Relaxed structures: P63mc MoN(10-10) on Fm-3m SrO(100)

2 cells of MoN(10-10) on 5 of SrO(100), with [1-21-3] along [01-3]; the film is strained by +2.1% and +0.4% in the plane and −0.6% along its normal. The learned potential PET-MAD placed the film on the substrate, for up to three pairs of terminations. DFT then relaxed up to 6 Å on each side of the interface, with the rest of the substrate held and the rest of the film rigid, and the same atoms of each slab alone.

The interface (48 Mo, 48 N, 35 O and 35 Sr atoms), relaxed in r2SCAN+rVV10:
166
Lattice="3.6408 7.2816 0 -7.2816 3.6408 0 0 0 44.8" pbc="T T F"
Sr 0 0 6.603
Sr -3.641 3.641 6.603
Sr 0 3.641 6.603
Sr -3.641 7.282 6.603
Sr 0 7.282 6.603
O -1.821 1.816 6.674
O -5.462 5.457 6.674
O -1.822 5.457 6.674
O 1.819 5.457 6.674
O -1.822 9.098 6.674
O -0.001 0.001 9.154
Sr -1.82 1.822 9.153
O -3.642 3.642 9.154
O -0.001 3.642 9.154
Sr -5.461 5.463 9.153
Sr -1.82 5.463 9.153
Sr 1.821 5.463 9.153
O -3.642 7.283 9.154
O -0.001 7.283 9.154
Sr -1.82 9.104 9.153
Sr 0 0 11.735
O -1.82 1.82 11.735
Sr -3.641 3.641 11.735
Sr 0 3.641 11.735
O -5.461 5.461 11.735
O -1.82 5.461 11.735
O 1.82 5.461 11.735
Sr -3.641 7.282 11.735
Sr 0 7.282 11.735
O -1.82 9.102 11.735
O 0 0 14.309
Sr -1.82 1.82 14.309
O -3.641 3.641 14.309
O 0 3.641 14.309
Sr -5.461 5.461 14.309
Sr -1.82 5.461 14.309
Sr 1.82 5.461 14.309
O -3.641 7.282 14.309
O 0 7.282 14.309
Sr -1.82 9.102 14.309
Sr 0 0 16.883
O -1.82 1.82 16.883
Sr -3.641 3.641 16.883
Sr 0 3.641 16.883
O -5.461 5.461 16.883
O -1.82 5.461 16.883
O 1.82 5.461 16.883
Sr -3.641 7.282 16.883
Sr 0 7.282 16.883
O -1.82 9.102 16.883
Sr -1.829 5.462 19.337
Sr -1.829 9.096 19.424
O -0.003 0.018 19.469
Sr -1.823 1.835 19.479
O -3.6 3.686 19.499
O -0.04 3.67 19.523
Sr -5.427 5.455 19.516
Sr 1.806 5.456 19.454
O -3.606 7.239 19.485
O -0.05 7.237 19.481
O 1.735 5.505 21.839
O -1.852 9.097 21.776
O -1.812 1.807 21.909
O -5.383 5.48 22.001
Sr 3.591 7.238 22.038
Sr 0.069 7.365 22.121
Sr -3.815 3.445 22.239
Sr 0.143 3.51 22.166
Sr -3.678 7.509 22.235
O -1.708 6.58 23.788
N -2.162 3.555 24.639
N -3.919 8.928 24.646
N -4.826 2.611 24.668
N 0.589 4.394 24.663
Mo -1.224 5.301 25.309
Mo -3.054 1.783 25.42
Mo -2.12 8.036 25.414
Mo -0.36 2.654 25.507
Mo -6.599 3.393 25.455
Mo -3.934 4.374 25.529
Mo 1.507 6.185 25.469
Mo -4.934 7.243 25.455
N -1.198 0.749 25.875
N -5.796 5.326 25.934
N -3.073 6.239 26.042
N -0.273 7.147 26.037
N -3.476 2.997 27.03
N -0.767 4.011 27.027
N 2.002 4.82 27.03
N -2.578 9.446 27.023
Mo -1.622 2.145 27.748
Mo 1.018 3.024 27.732
Mo -2.615 4.867 27.741
Mo 0.218 5.812 27.748
Mo 2.84 6.682 27.712
Mo -3.412 7.597 27.724
Mo -0.803 8.465 27.721
Mo -5.272 3.977 27.763
N 0.177 1.142 28.59
N -4.424 5.867 28.593
N -1.633 6.595 28.593
N 1.053 7.683 28.59
N -4.857 2.59 29.431
N -2.122 3.493 29.404
N 0.611 4.396 29.44
N -3.949 8.973 29.398
Mo -0.341 2.571 30.119
Mo -3.921 4.425 30.114
Mo 1.54 6.245 30.114
Mo -2.162 8.032 30.119
Mo -3.002 1.698 30.363
Mo -6.702 3.485 30.363
Mo -1.241 5.306 30.363
Mo -4.823 7.159 30.363
N -5.764 5.318 31.043
N -0.303 7.138 31.043
N -1.212 0.768 31.07
N -3.032 6.229 31.07
N -3.51 3.172 31.891
N -0.722 3.838 31.887
N 1.951 4.993 31.891
N -2.542 9.299 31.887
Mo -1.788 2.09 32.713
Mo 1.206 3.084 32.694
Mo -5.428 3.913 32.696
Mo -2.432 4.904 32.722
Mo 0.033 5.733 32.696
Mo 3.029 6.725 32.722
Mo -3.609 7.551 32.713
Mo -0.614 8.545 32.694
N 0.127 1.337 33.532
N -4.358 5.667 33.535
N -1.693 6.798 33.532
N 1.103 7.487 33.535
N -4.843 2.592 34.361
N -2.111 3.497 34.372
N 0.618 4.413 34.361
N -3.932 8.958 34.372
Mo -3.035 1.683 35.15
Mo -0.299 2.633 35.236
Mo -6.659 3.487 35.154
Mo -3.92 4.362 35.241
Mo -1.198 5.308 35.154
Mo 1.541 6.183 35.241
Mo -4.855 7.144 35.15
Mo -2.119 8.094 35.236
N -1.203 0.767 35.931
N -5.753 5.314 35.934
N -3.024 6.229 35.931
N -0.292 7.135 35.934
N -3.468 3.016 37.037
N -0.756 3.987 37.031
N 1.994 4.837 37.037
N -2.576 9.449 37.031
Mo -1.563 2.058 37.477
Mo 1.05 2.93 37.477
Mo -5.273 4.072 37.486
Mo -2.652 4.941 37.481
Mo 0.188 5.892 37.486
Mo 2.809 6.762 37.481
Mo -3.384 7.519 37.477
Mo -0.771 8.391 37.477
N 0.175 1.188 38.224
N -4.401 5.815 38.224
N -1.646 6.649 38.224
N 1.06 7.635 38.224

The strained slab of P63mc MoN(10-10) alone (48 Mo and 48 N atoms), relaxed in r2SCAN+rVV10:
96
Lattice="3.6408 7.2816 0 -7.2816 3.6408 0 0 0 26.88" pbc="T T F"
N -4.955 2.62 6.684
N -2.223 3.525 6.685
N 0.507 4.44 6.684
N -4.043 8.986 6.685
Mo -3.192 1.815 7.422
Mo -6.745 3.409 7.421
Mo -1.284 5.231 7.421
Mo -5.012 7.276 7.422
Mo -0.422 2.68 7.463
Mo -4.023 4.376 7.465
Mo 1.438 6.196 7.465
Mo -2.242 8.141 7.463
N -1.318 0.801 7.841
N -3.139 6.263 7.84
N -5.865 5.341 7.862
N -0.404 7.161 7.862
N -3.568 3.03 9.006
N -0.86 4.031 9.006
N 1.893 4.85 9.006
N -2.681 9.493 9.006
Mo -1.711 2.163 9.711
Mo 0.929 3.04 9.714
Mo -5.36 4.016 9.721
Mo -2.718 4.895 9.708
Mo 0.101 5.837 9.721
Mo 2.743 6.716 9.708
Mo -3.531 7.625 9.711
Mo -0.892 8.501 9.714
N 0.083 1.17 10.562
N -4.515 5.893 10.561
N -1.738 6.631 10.562
N 0.946 7.713 10.561
N -4.953 2.61 11.397
N -2.227 3.528 11.362
N 0.508 4.43 11.397
N -4.047 8.989 11.362
Mo -0.444 2.597 12.091
Mo -4.024 4.451 12.086
Mo 1.438 6.272 12.086
Mo -2.264 8.059 12.091
Mo -3.105 1.724 12.335
Mo -6.805 3.512 12.335
Mo -1.344 5.332 12.335
Mo -4.925 7.186 12.335
N -1.314 0.794 13.042
N -5.866 5.344 13.015
N -3.135 6.255 13.042
N -0.405 7.165 13.015
N -3.613 3.199 13.863
N -0.824 3.864 13.859
N 1.848 5.019 13.863
N -2.644 9.326 13.859
Mo -1.891 2.117 14.685
Mo 1.104 3.11 14.666
Mo -5.53 3.939 14.667
Mo -2.535 4.931 14.693
Mo -0.069 5.759 14.667
Mo 2.926 6.751 14.693
Mo -3.711 7.578 14.685
Mo -0.717 8.571 14.666
N 0.025 1.363 15.503
N -4.461 5.693 15.506
N -1.796 6.824 15.503
N 1.001 7.514 15.506
N -4.946 2.619 16.332
N -2.214 3.523 16.344
N 0.515 4.439 16.332
N -4.034 8.985 16.344
Mo -3.137 1.709 17.122
Mo -6.761 3.514 17.126
Mo -1.3 5.334 17.126
Mo -4.957 7.17 17.122
Mo -0.401 2.659 17.208
Mo -4.022 4.388 17.213
Mo 1.439 6.209 17.213
Mo -2.221 8.12 17.208
N -1.306 0.794 17.903
N -5.856 5.341 17.906
N -3.126 6.255 17.903
N -0.394 7.161 17.906
N -3.57 3.043 19.009
N -0.859 4.014 19.003
N 1.891 4.863 19.009
N -2.679 9.475 19.003
Mo -1.666 2.084 19.448
Mo 0.947 2.956 19.449
Mo -3.486 7.545 19.448
Mo -0.873 8.417 19.449
Mo -5.376 4.098 19.458
Mo -2.755 4.968 19.453
Mo 0.085 5.919 19.458
Mo 2.706 6.788 19.453
N 0.072 1.214 20.196
N -4.503 5.841 20.195
N -1.748 6.675 20.196
N 0.958 7.662 20.195

The interface (48 Mo, 48 N, 35 O and 35 Sr atoms), relaxed in r2SCAN+rVV10:
166
Lattice="3.6408 7.2816 0 -7.2816 3.6408 0 0 0 44.8" pbc="T T F"
Sr 0 0 6.632
Sr -3.641 3.641 6.632
Sr 0 3.641 6.632
Sr -3.641 7.282 6.632
Sr 0 7.282 6.632
O -1.821 1.816 6.703
O -5.462 5.457 6.703
O -1.822 5.457 6.703
O 1.819 5.457 6.703
O -1.822 9.098 6.703
O -0.001 0.001 9.183
Sr -1.82 1.822 9.182
O -3.642 3.642 9.183
O -0.001 3.642 9.183
Sr -5.461 5.463 9.182
Sr -1.82 5.463 9.182
Sr 1.821 5.463 9.182
O -3.642 7.283 9.183
O -0.001 7.283 9.183
Sr -1.82 9.104 9.182
Sr 0 0 11.763
O -1.82 1.82 11.763
Sr -3.641 3.641 11.763
Sr 0 3.641 11.763
O -5.461 5.461 11.763
O -1.82 5.461 11.763
O 1.82 5.461 11.763
Sr -3.641 7.282 11.763
Sr 0 7.282 11.763
O -1.82 9.102 11.763
O 0 0 14.338
Sr -1.82 1.82 14.338
O -3.641 3.641 14.338
O 0 3.641 14.338
Sr -5.461 5.461 14.338
Sr -1.82 5.461 14.338
Sr 1.82 5.461 14.338
O -3.641 7.282 14.338
O 0 7.282 14.338
Sr -1.82 9.102 14.338
Sr 0 0 16.912
O -1.82 1.82 16.912
Sr -3.641 3.641 16.912
Sr 0 3.641 16.912
O -5.461 5.461 16.912
O -1.82 5.461 16.912
O 1.82 5.461 16.912
Sr -3.641 7.282 16.912
Sr 0 7.282 16.912
O -1.82 9.102 16.912
Sr -1.825 9.1 19.43
O -0.003 0.006 19.466
Sr -1.813 1.825 19.458
O 0.005 3.649 19.527
O -3.626 3.659 19.5
Sr -5.457 5.464 19.503
Sr -1.822 5.46 19.518
Sr 1.805 5.461 19.491
O -3.657 7.271 19.508
O -0.011 7.264 19.486
O -1.842 9.137 21.813
O -1.821 1.738 21.887
Sr -3.654 3.562 22.034
O 1.817 5.552 22.02
Sr -0.007 7.333 22.011
Sr -3.646 10.909 21.972
Sr -0.002 3.606 22.129
O -5.465 5.403 22.053
O -1.805 5.494 22.124
Sr -3.643 7.356 22.066
N -3.982 2.034 24.569
N -1.247 2.973 24.592
N 1.433 3.832 24.583
N -3.102 8.352 24.581
Mo -2.15 1.233 25.319
Mo 2.337 5.549 25.297
Mo 0.512 2.098 25.354
Mo -3.088 3.765 25.391
Mo -0.319 4.697 25.379
Mo -4.005 6.641 25.392
Mo -1.359 7.541 25.368
Mo -2.1 10.141 25.351
N 0.543 6.617 25.741
N 3.294 7.451 25.712
N -4.917 4.756 25.802
N -2.184 5.649 25.832
N -2.635 2.465 26.907
N 0.096 3.389 26.914
N -4.459 7.959 26.896
N -1.725 8.847 26.909
Mo -0.816 1.554 27.572
Mo -4.462 3.389 27.581
Mo 1.015 5.227 27.569
Mo -2.643 7.023 27.588
Mo -1.732 4.312 27.686
Mo -5.362 6.104 27.684
Mo 0.112 7.923 27.66
Mo -3.556 9.777 27.659
N -6.274 4.301 28.459
N -3.547 5.203 28.482
N -0.816 6.121 28.461
N 1.919 7.027 28.461
N -4.031 2.126 29.282
N -1.234 2.819 29.281
N 1.423 3.961 29.28
N -3.066 8.302 29.279
Mo 0.682 2.063 30.104
Mo -2.956 3.884 30.131
Mo -0.491 4.713 30.105
Mo 2.505 5.705 30.131
Mo -4.133 6.531 30.122
Mo -1.138 7.524 30.104
Mo 1.328 8.351 30.122
Mo -2.311 10.174 30.105
N -0.397 0.332 30.928
N -4.888 4.638 30.939
N -2.218 5.793 30.928
N 0.573 6.458 30.939
N -2.644 2.468 31.78
N 0.085 3.397 31.753
N -4.464 7.929 31.78
N -1.736 8.858 31.753
Mo -1.714 4.315 32.457
Mo -5.416 6.102 32.462
Mo 0.045 7.922 32.462
Mo -3.535 9.776 32.457
Mo -0.796 1.588 32.706
Mo -4.496 3.375 32.706
Mo 0.966 5.196 32.706
Mo -2.616 7.049 32.706
N -6.29 4.296 33.425
N -3.561 5.216 33.402
N -0.829 6.116 33.425
N 1.9 7.037 33.402
N -1.311 3.031 34.246
N 1.475 3.753 34.247
N -3.131 8.492 34.246
N -0.346 9.214 34.247
Mo -2.108 1.17 35.049
Mo -3.929 6.631 35.049
Mo 0.439 2.018 35.058
Mo -5.732 2.937 35.065
Mo -3.189 3.788 35.05
Mo -0.271 4.758 35.065
Mo 2.272 5.608 35.05
Mo -1.382 7.48 35.058
N -4.948 4.831 35.814
N -2.17 5.587 35.816
N 0.513 6.651 35.814
N 3.291 7.407 35.816
N -2.651 2.486 36.942
N 0.084 3.388 36.948
N -4.471 7.947 36.942
N -1.736 8.849 36.948
Mo -0.818 1.512 37.31
Mo -4.491 3.445 37.316
Mo 0.97 5.266 37.316
Mo -2.638 6.973 37.31
Mo -1.779 4.443 37.417
Mo -5.32 5.988 37.413
Mo 0.141 7.808 37.413
Mo -3.599 9.904 37.417
N -6.292 4.306 38.106
N -3.555 5.209 38.105
N -0.831 6.126 38.106
N 1.907 7.03 38.105

The strained slab of P63mc MoN(10-10) alone (48 Mo and 48 N atoms), relaxed in r2SCAN+rVV10:
96
Lattice="3.6408 7.2816 0 -7.2816 3.6408 0 0 0 26.88" pbc="T T F"
N -4.013 2.025 6.684
N -1.281 2.933 6.685
N 1.448 3.845 6.684
N -3.101 8.394 6.685
Mo -2.175 1.219 7.45
Mo -3.119 3.743 7.449
Mo 2.342 5.563 7.449
Mo -3.995 6.68 7.45
Mo 0.467 2.096 7.452
Mo -0.298 4.681 7.453
Mo -1.354 7.557 7.452
Mo -2.118 10.142 7.453
N -4.931 4.781 7.847
N -2.184 5.638 7.847
N 0.53 6.601 7.847
N 3.277 7.458 7.847
N -2.647 2.478 9
N 0.083 3.389 9.005
N -4.468 7.94 9
N -1.738 8.851 9.005
Mo -0.825 1.556 9.673
Mo -4.466 3.403 9.671
Mo 0.995 5.223 9.671
Mo -2.645 7.017 9.673
Mo -1.746 4.309 9.764
Mo -5.373 6.107 9.764
Mo 0.089 7.927 9.764
Mo -3.567 9.771 9.764
N -6.286 4.298 10.551
N -3.557 5.208 10.562
N -0.825 6.119 10.551
N 1.905 7.028 10.562
N -4.045 2.134 11.371
N -1.248 2.83 11.37
N 1.416 3.954 11.371
N -3.069 8.291 11.37
Mo 0.673 2.064 12.194
Mo -2.966 3.884 12.221
Mo -0.5 4.713 12.195
Mo 2.495 5.705 12.221
Mo -4.142 6.531 12.212
Mo -1.148 7.525 12.194
Mo 1.319 8.352 12.212
Mo -2.321 10.174 12.195
N -0.407 0.332 13.018
N -4.898 4.638 13.029
N -2.227 5.793 13.018
N 0.563 6.458 13.029
N 0.075 3.397 13.843
N -1.745 8.858 13.843
N -2.654 2.469 13.87
N -4.474 7.93 13.87
Mo -1.724 4.315 14.547
Mo -3.544 9.776 14.547
Mo -5.426 6.102 14.552
Mo 0.035 7.922 14.552
Mo -0.805 1.588 14.796
Mo -4.505 3.376 14.796
Mo 0.956 5.196 14.796
Mo -2.626 7.05 14.796
N -6.299 4.296 15.515
N -3.571 5.217 15.492
N -0.838 6.116 15.515
N 1.891 7.037 15.492
N -1.32 3.031 16.336
N 1.465 3.753 16.337
N -3.141 8.492 16.336
N -0.355 9.214 16.337
Mo -2.118 1.17 17.139
Mo 0.429 2.019 17.148
Mo -3.198 3.788 17.14
Mo 2.263 5.608 17.14
Mo -3.938 6.631 17.139
Mo -1.392 7.48 17.148
Mo -5.742 2.938 17.155
Mo -0.28 4.758 17.155
N -4.958 4.831 17.904
N -2.18 5.587 17.906
N 0.503 6.652 17.904
N 3.281 7.408 17.906
N -2.661 2.486 19.032
N 0.074 3.388 19.038
N -4.481 7.948 19.032
N -1.746 8.85 19.038
Mo -0.827 1.513 19.4
Mo -4.5 3.446 19.406
Mo 0.961 5.266 19.406
Mo -2.648 6.974 19.4
Mo -1.788 4.443 19.507
Mo -5.33 5.988 19.503
Mo 0.132 7.808 19.503
Mo -3.609 9.905 19.507
N -6.302 4.306 20.196
N -3.564 5.209 20.195
N -0.84 6.127 20.196
N 1.897 7.03 20.195
